Relaxed point defects in Cd4ZnS5 (R3m)

Each is one defect in a periodic cell, named by the atoms that it adds and removes. Nearby atoms may have rearranged, and its site needn't be the most stable one. Unless it was free, the lattice is the bulk crystal's, which may come from another functional.

Ge in place of one S atom (Cd64GeS79Zn16, charge -1, atomic moments summing to 0.6 μB), relaxed in r2SCAN:
160
Lattice="-8.156 -14.1267 0 8.156 -14.1267 0 0 -9.4178 16.7909" pbc="T T T"
Cd 0.001 -28.252 0.02
Cd 4.067 -21.196 0.017
Cd 2.023 -17.667 0.048
Cd 6.1 -17.667 0.012
Cd -4.073 -14.13 0.011
Cd -0.005 -14.134 0.019
Cd 4.062 -14.137 0.016
Cd -6.116 -10.598 0.008
Cd -2.039 -10.598 0.007
Cd 2.033 -10.599 0.007
Cd 6.111 -10.604 0.003
Cd -0.007 -7.068 0.006
Cd 4.075 -7.066 0.012
Cd 2.032 -3.535 0.004
S -0.007 -28.262 2.547
S -2.057 -24.76 2.527
S 2.04 -24.737 2.533
S -0.016 -21.297 2.471
S -4.084 -21.192 2.539
S 4.064 -21.195 2.545
S -6.148 -17.657 2.529
S 6.082 -17.671 2.538
S -2.087 -17.648 2.502
S 4.047 -14.16 2.544
S -4.068 -14.139 2.537
S -0.002 -14.138 2.546
S -2.038 -10.599 2.539
S 2.033 -10.598 2.539
S -0.01 -7.069 2.539
S 1.968 -17.703 2.567
Cd -0.121 -18.963 3.429
Cd -0.003 -25.902 3.463
Cd -2.061 -22.405 3.472
Cd 2.031 -22.379 3.497
Cd -4.104 -18.827 3.469
Cd 4.029 -18.837 3.495
Cd 2.012 -15.352 3.511
Cd -6.114 -15.303 3.462
Cd -2.03 -15.322 3.508
Cd 6.104 -15.314 3.462
Cd -4.078 -11.784 3.464
Cd -0.003 -11.785 3.473
Cd 4.061 -11.803 3.465
Cd -2.054 -8.24 3.472
Cd 2.033 -8.24 3.468
Cd -0.028 -4.708 3.463
S 0.01 -25.907 6.001
S -2.066 -22.432 5.996
S 2.084 -22.433 6.019
S -4.161 -18.813 5.995
S 4.18 -18.822 6.018
S -6.122 -15.291 6.001
S 6.14 -15.288 6.002
S -2.072 -15.227 6.029
S 2.102 -15.224 6.032
S -4.077 -11.768 6.003
S 0.008 -11.76 6.013
S 4.092 -11.768 6.003
S -2.025 -8.24 6.012
S 2.037 -8.24 6.009
S 0.011 -4.697 6.002
Ge 0.049 -18.788 6.055
Zn -2.042 -19.988 6.476
Zn 0.009 -23.543 6.645
Zn 2.069 -19.993 6.583
Zn -4.07 -16.46 6.649
Zn 0.025 -16.462 6.646
Zn 0.011 -30.599 6.655
Zn -2.025 -27.07 6.656
Zn 2.047 -27.072 6.656
Zn -4.076 -23.555 6.652
Zn 4.091 -23.56 6.66
Zn -6.132 -20 6.651
Zn 6.152 -20.002 6.657
Zn 4.1 -16.472 6.654
Zn -2.047 -12.925 6.66
Zn 2.066 -12.924 6.663
Zn 0.007 -9.415 6.658
S -2.029 -20.002 8.897
S 0.013 -30.607 8.982
S -2.034 -27.072 8.983
S 2.048 -27.068 8.983
S -4.071 -23.529 8.982
S 0.002 -23.533 8.976
S 4.091 -23.543 8.99
S -6.102 -20.012 8.981
S 2.096 -20.028 8.978
S 6.144 -20.022 8.989
S -4.061 -16.476 8.979
S 4.088 -16.482 8.984
S 0.02 -16.402 9.022
S -2.03 -12.924 8.992
S 2.051 -12.92 8.993
S 0.008 -9.414 8.986
Cd 0.012 -21.146 9.832
Cd -1.994 -17.665 9.839
Cd 0.008 -28.248 9.88
Cd -2.033 -24.71 9.877
Cd 2.039 -24.705 9.879
Cd -4.029 -21.159 9.868
Cd 4.101 -21.19 9.911
Cd -6.094 -17.654 9.876
Cd 2.025 -17.67 9.855
Cd 6.124 -17.663 9.873
Cd -4.062 -14.122 9.878
Cd 0.01 -14.076 9.931
Cd 4.076 -14.13 9.875
Cd -2.032 -10.58 9.906
Cd 2.053 -10.571 9.898
Cd 0.025 -7.061 9.895
S 0.002 -28.252 12.416
S -2.034 -24.72 12.416
S 2.04 -24.719 12.418
S -4.069 -21.187 12.414
S 0.002 -21.185 12.39
S 4.089 -21.194 12.448
S -6.109 -17.655 12.415
S -2.034 -17.66 12.397
S 2.045 -17.659 12.411
S 6.12 -17.661 12.412
S -4.073 -14.124 12.417
S 4.076 -14.127 12.414
S -2.043 -10.596 12.44
S 2.036 -10.588 12.431
S 0.006 -7.076 12.428
S 0.001 -14.109 12.465
Cd 0.006 -32.965 13.318
Cd -2.042 -29.431 13.325
Cd 2.044 -29.426 13.336
Cd -4.076 -25.897 13.327
Cd 0.004 -25.896 13.34
Cd -6.1 -22.358 13.347
Cd -2.027 -22.359 13.332
Cd 2.029 -22.359 13.334
Cd -4.066 -18.831 13.333
Cd 0.003 -18.834 13.326
Cd 4.077 -18.83 13.341
Cd -2.04 -15.315 13.337
Cd 2.042 -15.311 13.341
Cd 4.069 -25.901 13.352
Cd 6.123 -22.369 13.362
Cd -0.001 -11.755 13.368
S -0.003 -32.994 15.847
S -2.049 -29.436 15.858
S 2.037 -29.431 15.867
S -4.095 -25.897 15.857
S -0.001 -25.904 15.871
S 4.057 -25.912 15.883
S -6.115 -22.375 15.88
S -2.037 -22.37 15.87
S 2.03 -22.372 15.872
S 6.109 -22.384 15.891
S -4.078 -18.839 15.87
S -0.002 -18.84 15.867
S 4.074 -18.839 15.877
S -2.049 -15.315 15.875
S 2.036 -15.311 15.877
S -0.014 -11.773 15.896
Cd -0.006 -30.632 16.743
Cd -2.055 -27.073 16.772

As in place of one S atom (AsCd28S34Zn7, charge +1), loosely relaxed in r2SCAN:
70
Lattice="-8.156 -7.0633 0 2.039 -10.595 0 0 -2.3544 16.7909" pbc="T T T"
Cd -4.072 -7.062 0.007
Cd -2.05 -3.525 0.041
Cd -2.031 -10.59 0.051
S -5.979 -17.717 2.268
S -4.099 -14.142 2.515
S -6.103 -10.6 2.528
S -4.009 -7.053 2.54
S 0.03 -7.056 2.525
S -1.999 -10.614 2.601
S -2.043 -3.499 2.588
Cd -6.117 -15.429 3.336
Cd 0.166 -11.696 3.321
Cd -4.077 -11.8 3.379
Cd -6.062 -8.23 3.392
Cd -1.98 -8.242 3.443
Cd -4.1 -4.7 3.408
Cd 0.016 -4.709 3.403
As -6.246 -16.138 5.833
S 0.739 -11.146 5.787
S -5.908 -8.402 5.942
S -4.183 -11.79 5.976
S -2.115 -8.146 6.008
S -4.199 -4.799 5.98
S -0.139 -4.546 5.973
Zn 0.168 -2.205 6.639
Zn -4.038 -16.766 6.692
Zn -3.974 -9.429 6.732
Zn -2.125 -5.826 6.712
Zn -6.288 -12.254 6.841
Zn -2.722 -13.353 6.861
Zn -0.21 -9.047 6.932
S -0.002 -2.335 8.948
S -4.063 -16.497 9.004
S -6.152 -12.973 8.976
S -2.072 -12.939 8.972
S -4.122 -9.441 9.026
S -2.062 -5.876 8.999
S -0.09 -9.433 9.152
Cd -6.116 -17.653 9.901
Cd -4.082 -7.078 9.944
Cd -2.034 -3.515 9.861
Cd -4.086 -14.158 9.953
Cd -6.17 -10.604 9.965
Cd -2.142 -10.612 10.002
Cd -0.051 -7.05 9.96
S -6.131 -17.667 12.422
S -0.019 -14.106 12.38
S -4.052 -7.043 12.447
S -4.099 -14.129 12.452
S -6.136 -10.6 12.46
S -2.086 -10.611 12.496
S -0.009 -7.078 12.456
Cd -0.015 -11.773 13.343
Cd -6.104 -8.219 13.309
Cd -0.046 -4.717 13.317
Cd -6.13 -15.33 13.365
Cd -2.031 -15.284 13.361
Cd -4.116 -11.79 13.414
Cd -2.043 -8.249 13.39
S -6.062 -8.214 15.824
S -0.02 -4.763 15.831
S -6.115 -15.31 15.883
S -2.025 -15.279 15.889
S -4.08 -11.782 15.932
S -0.025 -11.763 15.865
S -2.038 -8.225 15.909
Cd -8.125 -9.431 16.559
Cd -4.065 -16.475 16.766
Cd -6.137 -12.958 16.784
Cd 0 -9.416 16.785

As in place of one S atom (AsCd28S34Zn7, charge +3), loosely relaxed in r2SCAN:
70
Lattice="-8.156 -7.0633 0 2.039 -10.595 0 0 -2.3544 16.7909" pbc="T T T"
S 1.977 -10.645 2.54
S -6.163 -10.507 2.481
S -2.083 -10.549 2.493
S -4.127 -7.017 2.509
S -0.08 -6.968 2.546
S -2.144 -3.517 2.519
S -4.061 -14.053 2.558
Cd -6.154 -15.288 2.804
Cd -0.044 -4.582 3.35
Cd -0.105 -11.777 3.39
Cd -4.146 -11.673 3.357
Cd -6.122 -8.184 3.435
Cd -2.108 -8.215 3.352
Cd -4.122 -4.726 3.49
S -4.099 -11.625 5.936
S -2.284 -8.118 5.925
S -0.156 -4.516 5.927
S -0.156 -11.743 5.959
S -6.22 -8.223 6.003
S -4.218 -4.721 6.051
Zn -0.568 -9.5 6.426
Zn -2.126 -12.983 6.625
Zn -6.219 -12.183 6.559
Zn -4.206 -9.331 6.598
Zn -0.114 -2.219 6.648
Zn -2.151 -5.805 6.663
Zn -3.963 -16.686 6.961
As -6.461 -15.665 7.057
S -6.067 -13.741 8.268
S 0.387 -9.506 8.799
S -1.98 -13.016 8.927
S -3.951 -9.472 8.928
S -1.908 -5.917 8.95
S 0.037 -2.434 8.966
S -3.85 -16.697 9.236
Cd -3.94 -14.279 9.874
Cd 0.04 -7.139 9.893
Cd -1.991 -3.592 9.947
Cd -2.093 -10.786 9.961
Cd -5.931 -17.828 10.119
Cd -6.019 -10.126 10.105
Cd -3.773 -7.175 10.062
S -4.055 -14.066 12.353
S -1.898 -10.539 12.394
S 0.117 -7.056 12.357
S -2.023 -3.525 12.429
S -6.059 -10.601 12.489
S -4 -7.096 12.529
S -6.042 -17.674 12.572
Cd -2.044 -15.292 13.319
Cd -3.94 -11.736 13.324
Cd 0.002 -4.72 13.329
Cd -6.024 -15.277 13.38
Cd 0.06 -11.803 13.422
Cd -1.907 -8.195 13.384
Cd -6.034 -8.252 13.496
S -2.021 -15.254 15.835
S -4.058 -11.736 15.829
S -0.01 -4.735 15.838
S -6.09 -15.278 15.892
S 0.02 -11.733 15.927
S -2.036 -8.212 15.878
S -6.13 -8.213 15.988
Cd -6.092 -12.909 16.729
Cd -2.038 -12.916 16.748
Cd -4.02 -16.417 16.776
Cd -4.062 -9.407 16.767
Cd -0.003 -9.357 16.76
Cd -2.062 -5.864 16.775
Cd -0.011 -2.414 16.755

As in place of one S atom (AsCd28S34Zn7, charge +2, atomic moments summing to 0.6 μB), relaxed in r2SCAN:
70
Lattice="-8.156 -7.0633 0 2.039 -10.595 0 0 -2.3544 16.7909" pbc="T T T"
Cd -2.034 -10.592 0.022
Cd -2.049 -3.528 0.027
S -5.983 -17.724 2.367
S -4.083 -14.136 2.541
S -6.104 -10.615 2.5
S -4.034 -7.052 2.505
S -0.026 -7.031 2.534
S -2.02 -10.615 2.588
S -2.047 -3.51 2.587
Cd -6.155 -15.371 3.136
Cd 0.103 -11.719 3.299
Cd -4.091 -11.787 3.4
Cd -6.02 -8.278 3.401
Cd -2.033 -8.251 3.421
Cd -4.086 -4.723 3.409
Cd 0.022 -4.676 3.418
As -6.255 -16.3 5.8
S 0.744 -11.202 5.83
S -5.905 -8.445 5.948
S -4.173 -11.796 5.988
S -2.16 -8.136 5.98
S -4.184 -4.799 5.975
S -0.131 -4.568 5.978
Zn -5.985 -6.227 6.665
Zn -2.121 -5.817 6.737
Zn 0.201 -2.273 6.677
Zn -3.977 -9.467 6.762
Zn -2.712 -13.357 6.876
Zn -6.275 -12.24 6.862
Zn -0.303 -9.047 6.881
S -4.102 -16.484 8.947
S -6.151 -12.978 8.982
S -2.05 -12.934 8.974
S -4.108 -9.439 9.042
S -2.077 -5.881 9.013
S 0.006 -2.352 8.969
S -0.046 -9.401 9.081
Cd -6.114 -17.672 9.914
Cd -4.117 -7.065 9.936
Cd -2.032 -3.527 9.896
Cd -4.076 -14.146 9.951
Cd -6.154 -10.612 9.989
Cd -2.098 -10.594 9.99
Cd -0.058 -7.035 9.982
S -6.134 -17.662 12.422
S -4.096 -14.136 12.446
S -0.016 -14.108 12.407
S -4.07 -7.042 12.436
S -6.133 -10.599 12.479
S -2.057 -10.603 12.482
S -0.009 -7.066 12.47
Cd -6.114 -8.217 13.317
Cd -0.04 -4.709 13.346
Cd -6.129 -15.325 13.361
Cd -2.034 -15.289 13.363
Cd -4.096 -11.789 13.379
Cd -0.005 -11.775 13.363
Cd -2.054 -8.24 13.372
S -6.074 -8.209 15.839
S -6.114 -15.319 15.885
S -2.026 -15.285 15.895
S -4.071 -11.784 15.902
S -0.008 -11.766 15.892
S -2.044 -8.221 15.896
S -0.015 -4.742 15.867
Cd -8.114 -9.423 16.612
Cd -6.121 -12.961 16.746
Cd -4.061 -16.47 16.764
Cd -4.075 -9.426 16.756
Cd -0.011 -9.407 16.757

As in place of one S atom (AsCd64S79Zn16, charge -1), relaxed in r2SCAN:
160
Lattice="-8.156 -14.1267 0 8.156 -14.1267 0 0 -9.4178 16.7909" pbc="T T T"
Cd -0.001 -28.255 0.024
Cd -2.039 -24.717 0.014
Cd 2.038 -24.718 0.015
Cd -4.073 -21.186 0.018
Cd 4.069 -21.188 0.018
Cd -6.114 -17.661 0.015
Cd 6.11 -17.662 0.015
Cd -4.075 -14.131 0.016
Cd -0.001 -14.136 0.02
Cd 4.073 -14.13 0.016
Cd -2.04 -10.596 0.01
Cd 2.038 -10.595 0.01
Cd -0.002 -7.064 0.009
S -2.042 -24.714 2.542
S 2.039 -24.717 2.542
S -4.074 -21.186 2.545
S -0.002 -21.207 2.475
S 4.069 -21.189 2.545
S -6.113 -17.665 2.542
S -2.055 -17.652 2.475
S 2.051 -17.653 2.476
S 6.108 -17.666 2.542
S -4.069 -14.131 2.543
S 0.001 -14.135 2.546
S 4.069 -14.131 2.543
S -2.037 -10.596 2.541
S 2.036 -10.594 2.541
S -0.003 -7.067 2.541
S -0.001 -28.256 2.551
Cd -0.002 -25.892 3.462
Cd -2.017 -22.345 3.479
Cd 2.011 -22.348 3.481
Cd -4.049 -18.824 3.483
Cd -0.004 -18.836 3.465
Cd 4.044 -18.827 3.481
Cd -6.111 -15.308 3.462
Cd -2.032 -15.338 3.482
Cd 2.033 -15.337 3.482
Cd 6.11 -15.309 3.463
Cd -4.082 -11.775 3.463
Cd -0.001 -11.782 3.467
Cd 4.079 -11.774 3.462
Cd -2.05 -8.237 3.467
Cd 2.045 -8.235 3.467
Cd -0.002 -4.706 3.463
S -0.002 -25.909 6.002
S -2.063 -22.411 6.012
S 2.055 -22.411 6.014
S -4.123 -18.83 6.016
As -0.002 -18.836 6.001
S 4.119 -18.835 6.014
S -6.125 -15.301 6.002
S -2.062 -15.267 6.015
S 2.065 -15.265 6.015
S 6.121 -15.3 6.003
S -4.084 -11.773 6.004
S -0.002 -11.768 6.007
S 4.08 -11.774 6.002
S -2.039 -8.243 6.008
S 2.031 -8.241 6.007
S -0.002 -4.704 6.003
Zn -0.001 -30.605 6.65
Zn 2.036 -27.078 6.65
Zn -4.081 -23.553 6.649
Zn -0.005 -23.545 6.646
Zn -6.124 -20.001 6.647
Zn -2.013 -20.009 6.645
Zn 2.012 -20.005 6.645
Zn 6.122 -20.005 6.648
Zn -4.074 -16.48 6.646
Zn 0.006 -16.508 6.645
Zn 4.076 -16.485 6.647
Zn -2.05 -12.947 6.648
Zn 2.049 -12.945 6.65
Zn -0.003 -9.418 6.649
Zn -2.039 -27.077 6.651
Zn 4.072 -23.554 6.65
S 0.001 -30.612 8.976
S -2.044 -27.078 8.977
S 2.04 -27.075 8.976
S -4.09 -23.55 8.979
S -0.005 -23.539 8.976
S 4.083 -23.549 8.98
S -6.126 -20.018 8.977
S -2.082 -20.038 9.007
S 2.077 -20.04 9.009
S 6.123 -20.02 8.978
S -4.07 -16.484 8.976
S 4.072 -16.488 8.976
S 0 -16.435 9.008
S -2.039 -12.939 8.979
S 2.037 -12.942 8.979
S -0.002 -9.418 8.977
Cd -0.001 -28.254 9.872
Cd -2.043 -24.715 9.872
Cd 2.033 -24.712 9.873
Cd -4.101 -21.203 9.912
Cd -0.003 -21.165 9.863
Cd 4.097 -21.201 9.914
Cd -6.106 -17.66 9.873
Cd -2.016 -17.672 9.859
Cd 2.015 -17.674 9.861
Cd 6.11 -17.663 9.872
Cd -4.071 -14.13 9.873
Cd -0.002 -14.103 9.912
Cd 4.069 -14.135 9.873
Cd -2.039 -10.591 9.89
Cd 2.033 -10.594 9.89
Cd -0.001 -7.065 9.89
S -0.001 -28.254 12.406
S -2.044 -24.719 12.408
S 2.039 -24.718 12.408
S -4.089 -21.198 12.448
S -0.002 -21.192 12.416
S 4.086 -21.196 12.45
S -6.115 -17.662 12.408
S -2.041 -17.659 12.413
S 2.039 -17.659 12.415
S 6.114 -17.664 12.408
S -4.074 -14.127 12.408
S -0.002 -14.117 12.448
S 4.072 -14.128 12.409
S -2.033 -10.591 12.423
S 2.029 -10.592 12.422
S -0.001 -7.074 12.423
Cd 0 -32.965 13.324
Cd -2.044 -29.433 13.321
Cd 2.041 -29.432 13.322
Cd -4.083 -25.898 13.323
Cd -0.002 -25.895 13.321
Cd 4.078 -25.897 13.324
Cd -2.036 -22.367 13.344
Cd 2.031 -22.365 13.344
Cd -4.074 -18.832 13.341
Cd -0.002 -18.835 13.335
Cd 4.073 -18.831 13.343
Cd -2.042 -15.31 13.342
Cd 2.039 -15.31 13.342
Cd -6.124 -22.371 13.364
Cd 6.121 -22.37 13.363
Cd -0.003 -11.766 13.363
S -2.045 -29.436 15.848
S 2.043 -29.435 15.848
S -4.096 -25.892 15.85
S -0.001 -25.895 15.848
S 0 -32.983 15.851
S 4.092 -25.891 15.851
S -6.119 -22.371 15.893
S -2.036 -22.371 15.879
S 2.035 -22.371 15.879
S 6.117 -22.37 15.892
S -4.078 -18.835 15.877
S -0.001 -18.837 15.873
S 4.077 -18.834 15.878
S -2.043 -15.309 15.877
S 2.04 -15.308 15.878
S -0.002 -11.774 15.893
Cd -0.001 -30.62 16.759
Cd -2.05 -27.072 16.758
Cd 2.047 -27.071 16.76

As in place of one S atom (AsCd64S79Zn16, atomic moments summing to 0.6 μB), relaxed in r2SCAN:
160
Lattice="-8.156 -14.1267 0 8.156 -14.1267 0 0 -9.4178 16.7909" pbc="T T T"
Cd -0.001 -28.253 0.007
Cd -2.048 -17.654 0
Cd 2.046 -17.654 0.005
Cd -4.077 -14.123 0.005
Cd 0.001 -14.123 0.009
Cd 4.076 -14.123 0.006
Cd -6.113 -10.599 0.003
Cd -2.038 -10.595 0.004
Cd 2.037 -10.595 0.004
Cd 6.113 -10.599 0.001
Cd -4.075 -7.068 0.005
Cd -0.001 -7.065 0.004
Cd 4.073 -7.066 0.005
Cd -2.037 -3.534 0.004
Cd 2.034 -3.533 0.003
S -0.001 -28.256 2.538
S -2.041 -24.732 2.532
S 2.04 -24.732 2.534
S -4.08 -21.188 2.538
S -0.002 -21.24 2.53
S 4.075 -21.192 2.538
S -6.123 -17.654 2.533
S 6.116 -17.658 2.535
S -2.06 -17.647 2.548
S -4.076 -14.131 2.537
S 0.002 -14.129 2.54
S 4.076 -14.131 2.537
S -2.038 -10.597 2.538
S 2.038 -10.595 2.538
S -0.002 -7.064 2.538
S 2.056 -17.652 2.551
Cd -0.004 -18.864 3.313
Cd -0.001 -25.903 3.466
Cd -2.064 -22.388 3.478
Cd 2.059 -22.388 3.482
Cd -4.103 -18.841 3.48
Cd 4.097 -18.847 3.483
Cd -6.118 -15.301 3.467
Cd -2.037 -15.283 3.492
Cd 2.038 -15.286 3.492
Cd 6.118 -15.304 3.466
Cd -4.075 -11.775 3.468
Cd 0 -11.772 3.471
Cd 4.075 -11.775 3.467
Cd -2.039 -8.242 3.47
Cd 2.036 -8.241 3.469
Cd -0.002 -4.709 3.466
S -0.004 -25.904 6.005
S -2.067 -22.405 6.006
S 2.06 -22.411 6.008
S -4.134 -18.83 6.007
As 0.002 -18.829 6.049
S 4.131 -18.83 6.012
S -6.12 -15.295 6.007
S -2.063 -15.255 6.017
S 2.064 -15.262 6.017
S 6.129 -15.302 6.006
S -4.08 -11.77 6.006
S 0.005 -11.764 6.014
S 4.079 -11.77 6.006
S -2.034 -8.244 6.014
S 2.03 -8.239 6.013
S -0.002 -4.705 6.005
Zn -2.094 -20.035 6.593
Zn 2.093 -20.038 6.596
Zn 0.004 -16.43 6.626
Zn 0.007 -30.608 6.657
Zn -2.04 -27.077 6.657
Zn 2.038 -27.071 6.657
Zn -4.095 -23.555 6.656
Zn 4.091 -23.557 6.661
Zn -0.005 -23.55 6.654
Zn -6.14 -20.013 6.661
Zn 6.139 -20.018 6.657
Zn -4.08 -16.471 6.655
Zn 4.09 -16.474 6.659
Zn -2.042 -12.924 6.659
Zn 2.049 -12.93 6.664
Zn 0.001 -9.417 6.663
S -2.042 -20.009 8.947
S 2.042 -20.011 8.949
S 0.003 -30.608 8.98
S -2.039 -27.076 8.98
S 2.039 -27.074 8.98
S -4.083 -23.543 8.979
S -0.004 -23.543 8.978
S 4.08 -23.541 8.983
S -6.119 -20.014 8.983
S 6.123 -20.018 8.98
S -4.075 -16.476 8.979
S 0.002 -16.463 8.974
S 4.082 -16.485 8.983
S -2.038 -12.936 8.982
S 2.04 -12.939 8.986
S 0 -9.416 8.985
Cd 0.001 -28.252 9.887
Cd -2.041 -24.72 9.885
Cd 2.035 -24.717 9.884
Cd -4.073 -21.186 9.883
Cd -0.002 -21.178 9.866
Cd 4.075 -21.184 9.885
Cd -6.111 -17.655 9.883
Cd -2.03 -17.658 9.868
Cd 2.033 -17.66 9.873
Cd 6.12 -17.661 9.885
Cd -4.075 -14.123 9.885
Cd -0.001 -14.114 9.895
Cd 4.076 -14.129 9.883
Cd -2.04 -10.587 9.899
Cd 2.039 -10.589 9.898
Cd 0.003 -7.063 9.896
S 0 -28.253 12.424
S -2.037 -24.723 12.422
S 2.037 -24.721 12.421
S -4.075 -21.189 12.419
S -0.001 -21.187 12.404
S 4.076 -21.189 12.42
S -6.115 -17.655 12.42
S -2.038 -17.66 12.406
S 2.039 -17.659 12.411
S 6.118 -17.657 12.421
S -4.078 -14.126 12.421
S -0.001 -14.122 12.429
S 4.078 -14.127 12.42
S -2.041 -10.593 12.431
S 2.039 -10.594 12.431
S 0.001 -7.066 12.427
Cd 0.002 -32.961 13.333
Cd -2.04 -29.429 13.341
Cd 2.04 -29.428 13.342
Cd -4.076 -25.899 13.34
Cd 0 -25.898 13.346
Cd 4.074 -25.898 13.343
Cd -6.113 -22.364 13.343
Cd -2.035 -22.364 13.336
Cd 2.034 -22.363 13.336
Cd 6.114 -22.364 13.344
Cd -4.074 -18.833 13.336
Cd -0.001 -18.834 13.333
Cd 4.075 -18.833 13.337
Cd -2.039 -15.308 13.336
Cd 2.039 -15.306 13.337
Cd -0.002 -11.769 13.348
S 0 -32.976 15.867
S -2.039 -29.43 15.88
S 2.039 -29.429 15.882
S -4.083 -25.897 15.875
S 0 -25.902 15.886
S 4.08 -25.898 15.878
S -6.117 -22.371 15.875
S -2.037 -22.369 15.87
S 2.037 -22.367 15.87
S 6.116 -22.371 15.875
S -4.077 -18.838 15.87
S 0 -18.837 15.867
S 4.077 -18.836 15.871
S -2.04 -15.307 15.871
S 2.038 -15.306 15.872
S -0.002 -11.771 15.878
Cd 0 -30.623 16.773

Si in place of one S atom (Cd28S34SiZn7, charge -2), relaxed in r2SCAN:
70
Lattice="-8.156 -7.0633 0 2.039 -10.595 0 0 -2.3544 16.7909" pbc="T T T"
Cd -2.026 -10.581 0.045
Cd -4.094 -7.061 0.046
Cd -2.042 -3.532 0.04
Cd -6.125 -10.611 0.052
S -6.121 -17.678 2.459
S -4.063 -14.109 2.462
S -0.022 -7.051 2.452
S -6.115 -10.599 2.564
S -2.035 -10.582 2.558
S -4.09 -7.067 2.559
S -2.042 -3.533 2.551
Cd -4.073 -11.807 3.505
Cd 0.03 -11.754 3.496
Cd -6.157 -8.221 3.507
Cd -2.006 -8.215 3.505
Cd 0.001 -4.751 3.5
Cd -4.117 -4.695 3.493
Cd -6.124 -15.302 3.555
Si -6.117 -15.297 6.011
S -0.039 -11.823 6.02
S -4.014 -11.722 6.027
S -6.104 -8.305 6.026
S -2.089 -8.206 6.024
S -4.028 -4.733 6.015
S -0.007 -4.649 6.022
Zn -4.169 -16.454 6.613
Zn -6.076 -13.039 6.604
Zn -2.028 -12.996 6.628
Zn -4.06 -9.411 6.634
Zn 0.09 -9.376 6.605
Zn -2.007 -5.861 6.626
Zn -0.019 -2.344 6.628
S -4.017 -16.522 9.024
S -2.058 -12.977 8.983
S -6.109 -12.872 9.024
S -0.072 -9.462 9.02
S -4.078 -9.416 8.996
S -2.005 -5.884 8.98
S -0.009 -2.323 8.983
Cd -6.123 -17.609 9.835
Cd -4.119 -14.157 9.833
Cd 0.048 -7.091 9.811
Cd -2.035 -3.528 9.843
Cd -2.078 -10.637 9.905
Cd -6.13 -10.549 9.904
Cd -4.024 -7.073 9.894
S -6.117 -17.655 12.406
S -4.079 -14.122 12.406
S -4.064 -7.058 12.442
S -0.002 -7.076 12.385
S -2.027 -3.528 12.395
S -6.121 -10.58 12.455
S -2.066 -10.614 12.455
Cd -6.118 -15.3 13.318
Cd -2.032 -15.287 13.316
Cd 0.006 -11.774 13.318
Cd -6.117 -8.221 13.341
Cd -2.026 -8.248 13.331
Cd -0.003 -4.734 13.314
Cd -4.101 -11.791 13.372
S -6.116 -15.296 15.845
S -2.008 -15.271 15.845
S -0.001 -11.771 15.845
S 0.001 -4.746 15.844
S -4.087 -11.776 15.904
S -6.118 -8.232 15.865
S -2.075 -8.23 15.856
Cd -4.052 -16.456 16.769
Cd -0.019 -9.404 16.759
Cd -0.002 -2.384 16.764

Si in place of one S atom (Cd28S34SiZn7), relaxed in r2SCAN:
70
Lattice="-8.156 -7.0633 0 2.039 -10.595 0 0 -2.3544 16.7909" pbc="T T T"
Cd -4.096 -14.078 0.014
Cd -4.037 -7.023 0.015
Cd 0.029 -7.033 0.03
Cd -6.109 -17.562 0.232
S -4.086 -14.019 2.532
S -6.135 -10.462 2.523
S -1.982 -10.461 2.489
S -4.067 -6.974 2.542
S 0.013 -6.964 2.548
S -2.097 -3.355 2.495
S -6.103 -17.284 2.76
Cd -4.026 -11.63 3.343
Cd -0.074 -4.577 3.343
Cd 0.063 -11.604 3.476
Cd -6.158 -8.093 3.459
Cd -2.022 -8.136 3.488
Cd -4.091 -4.613 3.46
Cd -6.103 -14.793 3.919
S -4.003 -11.707 5.896
S -0.045 -4.62 5.897
S -0.046 -11.812 6.011
S -6.106 -8.29 6.003
S -2.081 -8.247 6.024
S -4.037 -4.755 6
Zn -6.102 -12.762 6.089
Si -6.135 -15.348 6.496
Zn -2.025 -13.018 6.609
Zn -4.086 -9.416 6.594
Zn -2.028 -5.905 6.612
Zn -0.009 -2.325 6.591
Zn -4.059 -16.54 6.694
Zn -0.044 -9.473 6.715
S -6.114 -13.812 8.218
S -2.097 -13.08 8.945
S -0.061 -2.448 8.943
S -4.039 -9.571 8.958
S -1.964 -5.945 8.953
S -3.958 -16.775 9.061
S -0.137 -9.652 9.084
Cd -4.086 -14.373 9.745
Cd 0.013 -7.249 9.772
Cd -6.147 -17.722 9.886
Cd -3.898 -7.218 9.94
Cd -2.091 -3.619 9.897
Cd -2.12 -10.824 10.031
Cd -6.144 -10.203 10.038
S -4.129 -14.13 12.284
S 0.04 -7.043 12.32
S -6.091 -17.701 12.434
S -2.069 -3.551 12.421
S -6.133 -10.628 12.472
S -2.033 -10.628 12.529
S -4.049 -7.117 12.466
Cd -6.121 -15.325 13.311
Cd -2.109 -15.314 13.283
Cd -4.076 -11.839 13.36
Cd 0.041 -11.809 13.391
Cd -6.104 -8.255 13.434
Cd -1.96 -8.234 13.355
Cd -0.053 -4.736 13.38
S -2.076 -15.258 15.815
S -6.122 -15.245 15.839
S -4.091 -11.735 15.875
S 0.043 -11.745 15.912
S -6.12 -8.217 15.947
S -2.001 -8.185 15.882
S -0.012 -4.583 15.911
Cd -6.148 -12.898 16.788
Cd -2.03 -12.911 16.76
Cd -2.061 -5.812 16.76
